Relaxed structures: P-3m1 La2O3(0001) on P4/nmm SrTiN2(001)

6 cells of La2O3(0001) on 5 of SrTiN2(001), with [11-20] along [100]; the film is strained by −1.2% and −4.9% in the plane and +4.0% along its normal. The learned potential PET-MAD placed the film on the substrate, for up to three pairs of terminations. DFT then relaxed up to 6 Å on each side of the interface, with the rest of the substrate held and the rest of the film rigid, and the same atoms of each slab alone.

The interface (36 La, 60 N, 54 O, 30 Sr and 30 Ti atoms), relaxed in r2SCAN+rVV10:
210
Lattice="3.877 0 0 0 19.3852 0 0 0 53.76" pbc="T T F"
Sr 0.007 1.942 6.742
Sr 0.007 5.819 6.742
Sr 0.007 9.696 6.742
Sr 0.007 13.573 6.742
Sr 0.007 17.45 6.742
N 1.942 0 6.899
N 1.942 3.877 6.899
N 1.942 7.754 6.899
N 1.942 11.631 6.899
N 1.942 15.508 6.899
Ti 1.94 0.003 8.714
Ti 1.94 3.88 8.714
Ti 1.94 7.757 8.714
Ti 1.94 11.634 8.714
Ti 1.94 15.511 8.714
N 3.875 0.002 9.374
N 1.935 1.941 9.376
N 3.875 3.879 9.374
N 1.935 5.818 9.376
N 3.875 7.756 9.374
N 1.935 9.695 9.376
N 3.875 11.633 9.374
N 1.935 13.572 9.376
N 3.875 15.51 9.374
N 1.935 17.449 9.376
Ti 0 1.94 10.032
Ti 0 5.817 10.032
Ti 0 9.694 10.032
Ti 0 13.571 10.032
Ti 0 17.448 10.032
N 0 1.939 11.86
N 0 5.816 11.86
N 0 9.693 11.86
N 0 13.57 11.86
N 0 17.447 11.86
Sr 1.939 0 11.966
Sr 1.939 3.877 11.966
Sr 1.939 7.754 11.966
Sr 1.939 11.631 11.966
Sr 1.939 15.508 11.966
Sr 0 1.939 14.456
Sr 0 5.816 14.456
Sr 0 9.693 14.456
Sr 0 13.57 14.456
Sr 0 17.447 14.456
N 1.939 0 14.563
N 1.939 3.877 14.563
N 1.939 7.754 14.563
N 1.939 11.631 14.563
N 1.939 15.508 14.563
Ti 1.939 0 16.391
Ti 1.939 3.877 16.391
Ti 1.939 7.754 16.391
Ti 1.939 11.631 16.391
Ti 1.939 15.508 16.391
N 0 0 17.058
N 1.939 1.939 17.058
N 0 3.877 17.058
N 1.939 5.816 17.058
N 0 7.754 17.058
N 1.939 9.693 17.058
N 0 11.631 17.058
N 1.939 13.57 17.058
N 0 15.508 17.058
N 1.939 17.447 17.058
Ti 0 1.939 17.724
Ti 0 5.816 17.724
Ti 0 9.693 17.724
Ti 0 13.57 17.724
Ti 0 17.447 17.724
N 0 1.939 19.552
N 0 5.816 19.552
N 0 9.693 19.552
N 0 13.57 19.552
N 0 17.447 19.552
Sr 1.939 0 19.659
Sr 1.939 3.877 19.659
Sr 1.939 7.754 19.659
Sr 1.939 11.631 19.659
Sr 1.939 15.508 19.659
Sr 0 1.939 22.149
Sr 0 5.816 22.149
Sr 0 9.693 22.149
Sr 0 13.57 22.149
Sr 0 17.447 22.149
N 1.939 0 22.255
N 1.939 3.877 22.255
N 1.939 7.754 22.255
N 1.939 11.631 22.255
N 1.939 15.508 22.255
Ti 1.941 -0.002 24.076
Ti 1.947 3.872 24.088
Ti 1.934 7.755 24.076
Ti 1.937 11.638 24.071
Ti 1.932 15.507 24.071
N 1.95 1.915 24.73
N 1.945 5.825 24.702
N 0.001 11.659 24.733
N 3.867 15.496 24.729
N 0.013 3.861 24.764
N 3.868 7.78 24.759
N 1.93 9.722 24.751
N 1.933 13.578 24.788
N 1.93 17.426 24.763
N 0.003 19.357 24.759
Ti 0.029 1.927 25.435
Ti 0.011 5.811 25.41
Ti 3.859 9.717 25.412
Ti 3.875 13.578 25.424
Ti 3.856 17.425 25.418
N 0.119 1.84 27.244
N 0.008 5.874 27.206
N 3.817 9.793 27.234
Sr 1.798 11.652 27.229
Sr 1.986 15.477 27.23
N 3.787 17.372 27.248
Sr 2.086 7.782 27.288
N 0.037 13.595 27.268
Sr 1.918 19.314 27.263
Sr 1.863 3.856 27.539
O 2.428 15.152 29.637
O 1.401 18.547 29.627
O 2.468 2.374 29.711
O 2.595 8.265 29.713
O 1.224 11.659 29.657
O 0.858 5.063 30.091
La 0.504 13.882 30.108
La 3.298 17.306 30.127
La 0.573 1.241 30.247
La 3.149 10.495 30.215
La 0.684 7.295 30.525
La 2.758 4.211 31.002
O 3.062 12.746 31.87
O 0.592 16.054 31.919
O 0.709 9.441 31.961
O 3.148 19.311 31.96
O 2.75 6.399 32.143
O 0.791 2.971 32.164
La 0.853 11.695 33.486
La 2.811 14.898 33.451
La 0.844 18.072 33.504
La 2.816 1.842 33.623
La 2.755 8.469 33.596
La 0.838 5.219 33.709
O 0.858 13.861 34.222
O 2.776 4.136 34.264
O 0.818 7.404 34.338
O 2.803 10.664 34.251
O 2.798 17.067 34.257
O 0.877 0.862 34.358
O 2.79 1.939 36.085
O 0.851 5.17 36.085
O 2.79 8.401 36.085
O 0.851 11.632 36.085
O 2.79 14.863 36.085
O 0.851 18.093 36.085
La 0.852 0.905 36.793
La 2.791 4.136 36.793
La 0.852 7.367 36.793
La 2.791 10.598 36.793
La 0.852 13.829 36.793
La 2.791 17.059 36.793
O 0.851 3.035 38.354
O 2.79 6.266 38.354
O 0.851 9.496 38.354
O 2.79 12.727 38.354
O 0.851 15.958 38.354
O 2.79 19.189 38.354
La 2.792 1.933 39.914
La 0.853 5.164 39.914
La 2.792 8.395 39.914
La 0.853 11.625 39.914
La 2.792 14.856 39.914
La 0.853 18.087 39.914
O 0.853 0.899 40.623
O 2.792 4.13 40.623
O 0.853 7.361 40.623
O 2.792 10.592 40.623
O 0.853 13.823 40.623
O 2.792 17.054 40.623
O 2.791 1.919 42.39
O 0.853 5.149 42.39
O 2.791 8.38 42.39
O 0.853 11.611 42.39
O 2.791 14.842 42.39
O 0.853 18.073 42.39
La 0.85 0.881 43.113
La 2.788 4.112 43.113
La 0.85 7.343 43.113
La 2.788 10.574 43.113
La 0.85 13.805 43.113
La 2.788 17.035 43.113
O 0.856 3 44.668
O 2.794 6.231 44.668
O 0.856 9.461 44.668
O 2.794 12.692 44.668
O 0.856 15.923 44.668
O 2.794 19.154 44.668
La 2.791 1.855 46.252
La 0.852 5.086 46.252
La 2.791 8.316 46.252
La 0.852 11.547 46.252
La 2.791 14.778 46.252
La 0.852 18.009 46.252
O 0.855 0.814 46.958
O 2.793 4.045 46.958
O 0.855 7.276 46.958
O 2.793 10.507 46.958
O 0.855 13.738 46.958
O 2.793 16.969 46.958

The strained slab of P-3m1 La2O3(0001) alone (36 La and 54 O atoms), relaxed in r2SCAN+rVV10:
90
Lattice="3.877 0 0 0 19.3852 0 0 0 30.24" pbc="T T F"
O 2.793 2.022 6.531
O 0.855 5.253 6.531
O 2.793 8.484 6.531
O 0.855 11.714 6.531
O 2.793 14.945 6.531
O 0.855 18.176 6.531
La 0.854 0.986 7.221
La 2.793 4.216 7.221
La 0.854 7.447 7.221
La 2.793 10.678 7.221
La 0.854 13.909 7.221
La 2.793 17.14 7.221
O 0.855 3.073 8.791
O 2.794 6.304 8.791
O 0.855 9.534 8.791
O 2.794 12.765 8.791
O 0.855 15.996 8.791
O 2.794 19.227 8.791
La 2.793 1.951 10.346
La 0.854 5.182 10.346
La 2.793 8.413 10.346
La 0.854 11.644 10.346
La 2.793 14.874 10.346
La 0.854 18.105 10.346
O 0.854 0.917 11.06
O 2.793 4.148 11.06
O 0.854 7.378 11.06
O 2.793 10.609 11.06
O 0.854 13.84 11.06
O 2.793 17.071 11.06
O 2.793 1.933 12.85
O 0.854 5.164 12.85
O 2.793 8.395 12.85
O 0.854 11.626 12.85
O 2.793 14.857 12.85
O 0.854 18.087 12.85
La 0.855 0.899 13.559
La 2.794 4.13 13.559
La 0.855 7.361 13.559
La 2.794 10.592 13.559
La 0.855 13.823 13.559
La 2.794 17.054 13.559
O 0.855 3.029 15.12
O 2.793 6.26 15.12
O 0.855 9.491 15.12
O 2.793 12.721 15.12
O 0.855 15.952 15.12
O 2.793 19.183 15.12
La 2.795 1.927 16.679
La 0.856 5.158 16.679
La 2.795 8.389 16.679
La 0.856 11.62 16.679
La 2.795 14.851 16.679
La 0.856 18.081 16.679
O 0.856 0.893 17.389
O 2.795 4.124 17.389
O 0.856 7.355 17.389
O 2.795 10.586 17.389
O 0.856 13.817 17.389
O 2.795 17.048 17.389
O 2.794 1.913 19.155
O 0.856 5.144 19.155
O 2.794 8.374 19.155
O 0.856 11.605 19.155
O 2.794 14.836 19.155
O 0.856 18.067 19.155
La 0.853 0.875 19.879
La 2.792 4.106 19.879
La 0.853 7.337 19.879
La 2.792 10.568 19.879
La 0.853 13.799 19.879
La 2.792 17.03 19.879
O 0.859 2.994 21.433
O 2.797 6.225 21.433
O 0.859 9.456 21.433
O 2.797 12.687 21.433
O 0.859 15.917 21.433
O 2.797 19.148 21.433
La 2.794 1.849 23.018
La 0.855 5.08 23.018
La 2.794 8.311 23.018
La 0.855 11.541 23.018
La 2.794 14.772 23.018
La 0.855 18.003 23.018
O 0.858 0.809 23.724
O 2.796 4.039 23.724
O 0.858 7.27 23.724
O 2.796 10.501 23.724
O 0.858 13.732 23.724
O 2.796 16.963 23.724
